Relaxed structures from a DFT study of B at the coincidence interface of Cu(111) with two sheets of graphene

They can include metastable forms and reference structures, such as a clean host or a free molecule. Learned potentials proposed many of the starting structures, and made any amorphous part.

A periodic cell (BC52Cu84), relaxed in r2SCAN+rVV10 with the first 38 atoms held:
137
Lattice="7.5521 4.3602 0 -7.5521 4.3602 0 0 0 22.0995" pbc="T T T"
C -0.976 0.972 15.995
C 1.734 1.643 15.992
C 3.09 1.979 15.993
C -0.589 2.314 15.988
C 0.766 2.649 15.987
C -2.912 2.985 15.992
C -1.557 3.321 15.987
C 3.477 3.32 15.992
C -5.236 3.655 15.992
C 4.833 3.656 15.995
C -3.881 3.991 15.993
C 1.154 3.991 15.98
C 2.509 4.326 15.987
C -6.204 4.662 15.993
C -1.17 4.662 15.98
C 0.186 4.997 15.978
C 5.22 4.997 15.995
C -3.493 5.333 15.992
C -2.138 5.668 15.987
C 2.897 5.668 15.988
C 4.252 6.003 15.995
C 0.573 6.339 15.98
C 1.929 6.674 15.987
C -1.75 7.01 15.988
C -0.395 7.345 15.987
C -0.008 8.686 15.992
Cu -1.072 1.363 19.25
Cu 5.219 3.543 19.25
Cu 3.962 5.725 19.25
Cu 1.446 1.365 19.251
Cu -4.851 3.544 19.251
Cu -2.331 3.541 19.253
Cu 0.188 3.544 19.256
Cu 2.705 3.545 19.253
Cu -3.59 5.722 19.251
Cu -1.074 5.722 19.256
Cu 1.443 5.726 19.256
Cu 0.183 7.905 19.253
Cu -2.331 2.095 1.222
Cu 0.188 2.1 1.22
Cu 2.712 2.101 1.22
Cu -6.101 4.278 1.216
Cu -3.582 4.278 1.217
Cu -1.065 4.277 1.226
Cu 1.452 4.273 1.231
Cu 3.971 4.274 1.23
Cu 6.487 4.278 1.223
Cu -2.318 6.461 1.221
Cu 0.198 6.455 1.224
Cu 2.71 6.453 1.225
Cu -1.072 1.377 3.267
Cu 1.449 1.382 3.253
Cu -4.838 3.551 3.257
Cu -2.324 3.554 3.268
Cu 0.192 3.553 3.283
Cu 2.716 3.554 3.29
Cu 5.238 3.553 3.281
Cu -3.571 5.741 3.255
Cu -1.052 5.736 3.273
Cu 1.46 5.724 3.282
Cu 3.968 5.726 3.283
Cu 0.199 7.913 3.265
Cu 0.181 0.655 5.293
Cu -3.587 2.818 5.314
Cu -1.076 2.828 5.328
Cu 1.45 2.829 5.332
Cu 3.98 2.826 5.332
Cu -4.838 5.022 5.26
Cu -2.312 5.013 5.306
Cu 0.198 4.998 5.338
Cu 5.228 5 5.334
Cu -1.053 7.186 5.331
Cu 1.456 7.175 5.306
Cu 2.714 5.015 5.372
Cu -6.108 4.305 7.264
Cu -3.572 4.295 7.293
Cu -2.323 2.077 7.368
Cu 0.19 2.105 7.367
Cu 2.721 2.109 7.352
Cu -1.077 4.268 7.384
Cu 1.465 4.285 7.401
Cu 3.979 4.282 7.396
Cu 6.515 4.265 7.381
Cu 0.21 6.437 7.374
Cu -2.307 6.456 7.378
Cu 2.718 6.536 7.476
B -4.884 4.061 8.882
Cu -1.045 1.349 9.402
Cu 1.47 1.365 9.4
Cu -2.429 3.509 9.388
Cu 0.169 3.526 9.416
Cu 2.737 3.508 9.422
Cu 5.296 3.511 9.414
Cu 4 5.649 9.446
Cu -3.582 5.681 9.409
Cu -1.041 5.715 9.408
Cu 0.385 7.88 9.38
Cu 1.479 5.658 9.46
Cu -4.765 3.177 10.573
C 0.384 1.272 12.731
C 1.739 1.61 12.742
C -1.937 1.942 12.741
C -0.583 2.278 12.732
C -4.26 2.61 12.719
C -2.899 2.95 12.745
C 2.126 2.95 12.739
C 3.481 3.284 12.745
C -5.236 3.623 12.722
C -0.197 3.619 12.735
C 1.157 3.955 12.74
C 6.19 3.955 12.738
C -1.164 4.626 12.745
C 3.868 4.624 12.745
C 5.223 4.962 12.737
C 2.898 5.624 12.747
C -0.78 5.968 12.747
C -3.102 6.639 12.748
C -1.748 6.974 12.744
C 0.955 7.643 12.747
C -0.007 8.651 12.742
C -2.518 4.292 12.753
C -4.843 4.969 12.752
C -3.487 5.299 12.758
C 1.543 5.295 12.752
C 0.574 6.302 12.755
Cu 0.186 0.64 21.279
Cu -3.591 2.818 21.279
Cu -1.075 2.819 21.281
Cu 1.446 2.818 21.281
Cu 3.965 2.818 21.279
Cu -4.848 5 21.279
Cu -2.329 4.999 21.281
Cu 0.188 4.998 21.284
Cu 2.705 4.997 21.284
Cu 5.221 4.998 21.279
Cu -1.069 7.18 21.281
Cu 1.446 7.179 21.281

A periodic cell (BC52Cu83), relaxed in r2SCAN+rVV10 with the first 38 atoms held:
136
Lattice="7.5521 4.3602 0 -7.5521 4.3602 0 0 0 22.0995" pbc="T T T"
C -0.976 0.972 15.995
C 1.734 1.643 15.992
C 3.09 1.979 15.993
C -0.589 2.314 15.988
C 0.766 2.649 15.987
C -2.912 2.985 15.992
C -1.557 3.321 15.987
C 3.477 3.32 15.992
C -5.236 3.655 15.992
C 4.833 3.656 15.995
C -3.881 3.991 15.993
C 1.154 3.991 15.98
C 2.509 4.326 15.987
C -6.204 4.662 15.993
C -1.17 4.662 15.98
C 0.186 4.997 15.978
C 5.22 4.997 15.995
C -3.493 5.333 15.992
C -2.138 5.668 15.987
C 2.897 5.668 15.988
C 4.252 6.003 15.995
C 0.573 6.339 15.98
C 1.929 6.674 15.987
C -1.75 7.01 15.988
C -0.395 7.345 15.987
C -0.008 8.686 15.992
Cu -1.072 1.363 19.25
Cu 5.219 3.543 19.25
Cu 3.962 5.725 19.25
Cu 1.446 1.365 19.251
Cu -4.851 3.544 19.251
Cu -2.331 3.541 19.253
Cu 0.188 3.544 19.256
Cu 2.705 3.545 19.253
Cu -3.59 5.722 19.251
Cu -1.074 5.722 19.256
Cu 1.443 5.726 19.256
Cu 0.183 7.905 19.253
Cu -2.323 2.099 1.247
Cu 0.195 2.091 1.23
Cu 2.712 2.095 1.231
Cu -6.097 4.271 1.234
Cu -3.58 4.275 1.248
Cu -1.074 4.271 1.241
Cu 1.448 4.273 1.226
Cu 3.967 4.282 1.233
Cu 6.486 4.278 1.23
Cu -2.328 6.459 1.23
Cu 0.188 6.454 1.227
Cu 2.713 6.457 1.235
Cu -1.054 1.369 3.292
Cu 1.462 1.361 3.281
Cu -4.829 3.549 3.305
Cu -2.336 3.543 3.335
Cu 0.189 3.54 3.277
Cu 2.712 3.554 3.279
Cu 5.226 3.563 3.28
Cu -3.578 5.739 3.293
Cu -1.077 5.73 3.277
Cu 1.449 5.729 3.264
Cu 3.975 5.741 3.304
Cu 0.197 7.909 3.28
Cu 0.223 0.631 5.347
Cu 1.456 2.814 5.319
Cu 3.973 2.855 5.347
Cu -4.82 5.02 5.346
Cu 0.166 4.988 5.292
Cu 2.702 5.014 5.318
Cu 5.254 5.014 5.344
Cu -1.073 7.191 5.319
Cu 1.456 7.171 5.32
Cu -1.071 2.817 5.361
Cu -2.333 5.001 5.362
Cu -3.645 2.788 5.487
B 2.455 6.309 7.056
Cu 1.48 4.293 7.314
Cu 0.219 6.475 7.315
Cu -2.28 2.14 7.43
Cu 0.26 2.087 7.382
Cu 2.757 2.118 7.388
Cu -5.975 4.162 7.39
Cu -3.527 4.292 7.435
Cu -1.027 4.3 7.392
Cu 6.529 4.307 7.386
Cu 3.932 4.443 7.386
Cu -2.301 6.519 7.383
Cu 1.673 5.86 9.128
Cu -0.97 1.428 9.426
Cu 1.539 1.401 9.399
Cu 0.305 3.623 9.391
Cu 2.792 3.602 9.412
Cu 5.296 3.615 9.393
Cu -3.489 5.789 9.431
Cu -0.95 5.795 9.392
Cu 0.277 7.959 9.415
Cu -4.723 3.613 9.463
Cu -2.219 3.615 9.467
Cu 4.08 5.809 9.451
C 0.335 1.278 12.678
C 1.691 1.613 12.671
C -1.988 1.948 12.695
C -0.633 2.284 12.684
C -4.312 2.62 12.691
C -2.956 2.955 12.694
C 2.078 2.955 12.673
C 3.433 3.291 12.68
C -5.28 3.626 12.68
C -0.245 3.626 12.675
C 1.11 3.962 12.673
C 6.144 3.961 12.686
C -2.569 4.296 12.682
C -1.213 4.632 12.676
C 3.82 4.633 12.691
C -4.893 4.967 12.675
C 5.176 4.967 12.695
C -3.537 5.303 12.675
C 1.497 5.303 12.679
C 2.852 5.639 12.69
C -0.826 5.973 12.671
C 0.529 6.309 12.675
C -3.15 6.644 12.677
C -1.795 6.98 12.679
C 0.916 7.65 12.676
C -0.052 8.656 12.68
Cu 0.189 0.637 21.284
Cu -3.589 2.819 21.29
Cu -1.073 2.816 21.289
Cu 1.447 2.816 21.285
Cu 3.962 2.821 21.285
Cu -4.846 4.997 21.288
Cu -2.333 4.998 21.289
Cu 0.182 4.996 21.288
Cu 2.703 4.999 21.286
Cu 5.221 5.001 21.286
Cu -1.074 7.18 21.284
Cu 1.444 7.177 21.287

A periodic cell (BC52Cu84), relaxed in r2SCAN+rVV10 with the first 38 atoms held:
137
Lattice="7.5521 4.3602 0 -7.5521 4.3602 0 0 0 22.0995" pbc="T T T"
C -0.976 0.972 15.995
C 1.734 1.643 15.992
C 3.09 1.979 15.993
C -0.589 2.314 15.988
C 0.766 2.649 15.987
C -2.912 2.985 15.992
C -1.557 3.321 15.987
C 3.477 3.32 15.992
C -5.236 3.655 15.992
C 4.833 3.656 15.995
C -3.881 3.991 15.993
C 1.154 3.991 15.98
C 2.509 4.326 15.987
C -6.204 4.662 15.993
C -1.17 4.662 15.98
C 0.186 4.997 15.978
C 5.22 4.997 15.995
C -3.493 5.333 15.992
C -2.138 5.668 15.987
C 2.897 5.668 15.988
C 4.252 6.003 15.995
C 0.573 6.339 15.98
C 1.929 6.674 15.987
C -1.75 7.01 15.988
C -0.395 7.345 15.987
C -0.008 8.686 15.992
Cu -1.072 1.363 19.25
Cu 5.219 3.543 19.25
Cu 3.962 5.725 19.25
Cu 1.446 1.365 19.251
Cu -4.851 3.544 19.251
Cu -2.331 3.541 19.253
Cu 0.188 3.544 19.256
Cu 2.705 3.545 19.253
Cu -3.59 5.722 19.251
Cu -1.074 5.722 19.256
Cu 1.443 5.726 19.256
Cu 0.183 7.905 19.253
Cu -2.322 2.084 1.219
Cu 0.201 2.084 1.22
Cu 2.718 2.078 1.223
Cu -6.098 4.261 1.224
Cu -3.582 4.256 1.229
Cu -1.063 4.257 1.231
Cu 1.455 4.261 1.225
Cu 3.971 4.26 1.216
Cu 6.489 4.261 1.216
Cu -2.322 6.436 1.225
Cu 0.189 6.438 1.224
Cu 2.707 6.443 1.22
Cu -1.052 1.355 3.253
Cu 1.467 1.35 3.27
Cu -4.841 3.527 3.281
Cu -2.318 3.529 3.288
Cu 0.206 3.527 3.28
Cu 2.721 3.527 3.266
Cu 5.235 3.524 3.257
Cu -3.572 5.699 3.282
Cu -1.063 5.7 3.284
Cu 1.449 5.71 3.27
Cu 3.969 5.715 3.253
Cu 0.197 7.888 3.267
Cu 0.208 0.618 5.302
Cu -3.583 2.794 5.328
Cu -1.053 2.792 5.328
Cu 1.468 2.791 5.328
Cu 3.979 2.781 5.31
Cu -4.835 4.964 5.335
Cu 0.198 4.965 5.335
Cu 2.705 4.979 5.299
Cu 5.234 4.986 5.26
Cu -1.065 7.143 5.314
Cu 1.445 7.152 5.328
Cu -2.318 4.981 5.372
Cu -2.314 2.069 7.345
Cu 3.974 4.258 7.279
Cu 6.502 4.255 7.288
Cu 2.73 2.034 7.371
Cu 0.214 2.056 7.371
Cu -6.11 4.224 7.383
Cu -3.571 4.24 7.395
Cu -1.054 4.238 7.393
Cu 1.486 4.221 7.384
Cu 0.199 6.392 7.369
Cu 2.712 6.417 7.369
Cu -2.31 6.493 7.484
B 5.226 4 8.899
Cu -1.06 1.289 9.395
Cu 1.472 1.303 9.404
Cu -4.872 3.468 9.413
Cu -2.306 3.457 9.419
Cu 0.261 3.463 9.413
Cu 2.894 3.462 9.385
Cu -3.569 5.592 9.449
Cu -1.03 5.587 9.446
Cu 1.475 5.657 9.406
Cu 3.996 5.66 9.397
Cu 0.069 7.819 9.382
Cu 5.266 3.06 10.572
C 0.054 0.14 12.749
C 0.44 1.481 12.737
C 1.794 1.816 12.719
C -0.529 2.486 12.745
C -4.21 2.823 12.741
C -2.854 3.157 12.746
C 2.179 3.159 12.731
C 3.53 3.499 12.747
C -5.178 3.827 12.723
C -0.143 3.827 12.728
C 1.212 4.164 12.729
C -2.468 4.498 12.73
C -1.11 4.832 12.731
C -4.792 5.168 12.719
C -3.438 5.499 12.719
C 1.6 5.504 12.732
C -0.718 6.17 12.731
C 0.634 6.509 12.732
C -3.053 6.846 12.708
C -1.688 7.183 12.719
C 1.018 7.852 12.729
C -1.885 2.153 12.767
C 6.25 4.172 12.762
C 3.922 4.839 12.778
C 5.279 5.175 12.788
C 2.955 5.842 12.754
Cu 0.19 0.632 21.279
Cu -3.591 2.81 21.279
Cu -1.069 2.81 21.28
Cu 1.451 2.811 21.281
Cu 3.966 2.809 21.279
Cu -4.846 4.989 21.28
Cu -2.33 4.987 21.285
Cu 0.187 4.989 21.284
Cu 2.705 4.991 21.28
Cu 5.223 4.992 21.277
Cu -1.072 7.17 21.28
Cu 1.443 7.172 21.282

A periodic cell (BC52Cu84), relaxed in r2SCAN+rVV10 with the first 38 atoms held:
137
Lattice="7.5521 4.3602 0 -7.5521 4.3602 0 0 0 22.0995" pbc="T T T"
C -0.976 0.972 15.995
C 1.734 1.643 15.992
C 3.09 1.979 15.993
C -0.589 2.314 15.988
C 0.766 2.649 15.987
C -2.912 2.985 15.992
C -1.557 3.321 15.987
C 3.477 3.32 15.992
C -5.236 3.655 15.992
C 4.833 3.656 15.995
C -3.881 3.991 15.993
C 1.154 3.991 15.98
C 2.509 4.326 15.987
C -6.204 4.662 15.993
C -1.17 4.662 15.98
C 0.186 4.997 15.978
C 5.22 4.997 15.995
C -3.493 5.333 15.992
C -2.138 5.668 15.987
C 2.897 5.668 15.988
C 4.252 6.003 15.995
C 0.573 6.339 15.98
C 1.929 6.674 15.987
C -1.75 7.01 15.988
C -0.395 7.345 15.987
C -0.008 8.686 15.992
Cu -1.072 1.363 19.25
Cu 5.219 3.543 19.25
Cu 3.962 5.725 19.25
Cu 1.446 1.365 19.251
Cu -4.851 3.544 19.251
Cu -2.331 3.541 19.253
Cu 0.188 3.544 19.256
Cu 2.705 3.545 19.253
Cu -3.59 5.722 19.251
Cu -1.074 5.722 19.256
Cu 1.443 5.726 19.256
Cu 0.183 7.905 19.253
Cu -2.337 2.094 1.222
Cu 0.174 2.091 1.224
Cu 2.687 2.091 1.223
Cu -6.119 4.271 1.23
Cu -3.602 4.275 1.226
Cu -1.085 4.275 1.218
Cu 1.434 4.276 1.217
Cu 3.951 4.275 1.221
Cu 6.467 4.272 1.229
Cu -2.349 6.457 1.221
Cu 0.173 6.459 1.221
Cu 2.696 6.458 1.219
Cu -1.086 1.362 3.282
Cu 1.423 1.36 3.281
Cu -4.863 3.548 3.281
Cu 0.169 3.547 3.258
Cu 2.685 3.548 3.264
Cu 5.197 3.549 3.28
Cu -2.345 3.55 3.269
Cu -3.617 5.73 3.274
Cu -1.1 5.737 3.256
Cu 1.432 5.737 3.253
Cu 3.955 5.734 3.264
Cu 0.167 7.91 3.289
Cu -3.609 2.823 5.324
Cu -1.096 2.813 5.315
Cu 1.414 2.81 5.305
Cu 3.922 2.819 5.332
Cu -4.883 4.993 5.337
Cu -2.369 5.005 5.31
Cu 0.153 5.016 5.262
Cu 2.69 5.012 5.29
Cu 5.192 4.995 5.331
Cu -1.111 7.183 5.33
Cu 1.418 7.182 5.333
Cu 0.156 0.65 5.369
Cu -1.107 4.281 7.308
Cu 1.431 4.305 7.255
Cu -2.363 2.073 7.365
Cu 2.659 2.07 7.373
Cu -6.151 4.282 7.404
Cu -3.61 4.263 7.38
Cu 3.909 4.258 7.381
Cu 6.44 4.277 7.389
Cu -2.373 6.445 7.381
Cu 0.143 6.464 7.352
Cu 2.679 6.463 7.366
Cu 0.157 2.171 7.474
B 0.244 4.049 8.883
Cu -1.154 1.282 9.433
Cu -4.87 3.526 9.417
Cu -2.308 3.498 9.391
Cu 2.468 3.513 9.376
Cu 5.125 3.496 9.411
Cu -3.651 5.709 9.409
Cu -1.097 5.654 9.412
Cu 1.397 5.729 9.4
Cu 3.899 5.694 9.4
Cu 0.123 7.865 9.42
Cu 1.372 1.302 9.469
Cu -0.015 3.173 10.562
C -1.844 1.941 12.739
C -0.484 2.272 12.722
C -4.162 2.614 12.735
C -2.807 2.95 12.741
C -5.13 3.619 12.737
C -0.094 3.623 12.72
C 6.295 3.956 12.734
C -2.421 4.292 12.745
C -1.069 4.634 12.741
C 3.971 4.626 12.742
C -4.742 4.96 12.749
C 5.325 4.961 12.739
C -3.388 5.298 12.745
C 1.651 5.299 12.743
C 3.005 5.633 12.739
C -0.677 5.971 12.738
C 0.68 6.303 12.731
C -3 6.639 12.744
C -1.645 6.976 12.736
C 1.067 7.643 12.734
C 0.099 8.648 12.741
C 0.49 1.265 12.751
C 1.844 1.605 12.764
C 2.233 2.947 12.767
C 3.585 3.284 12.752
C 1.269 3.957 12.752
Cu 0.178 0.636 21.283
Cu -3.596 2.818 21.279
Cu -1.08 2.817 21.28
Cu 1.436 2.817 21.281
Cu 3.951 2.817 21.28
Cu -4.858 4.996 21.28
Cu -2.342 4.997 21.281
Cu 0.177 4.999 21.282
Cu 2.697 4.999 21.279
Cu 5.214 4.997 21.279
Cu -1.084 7.178 21.28
Cu 1.436 7.178 21.281
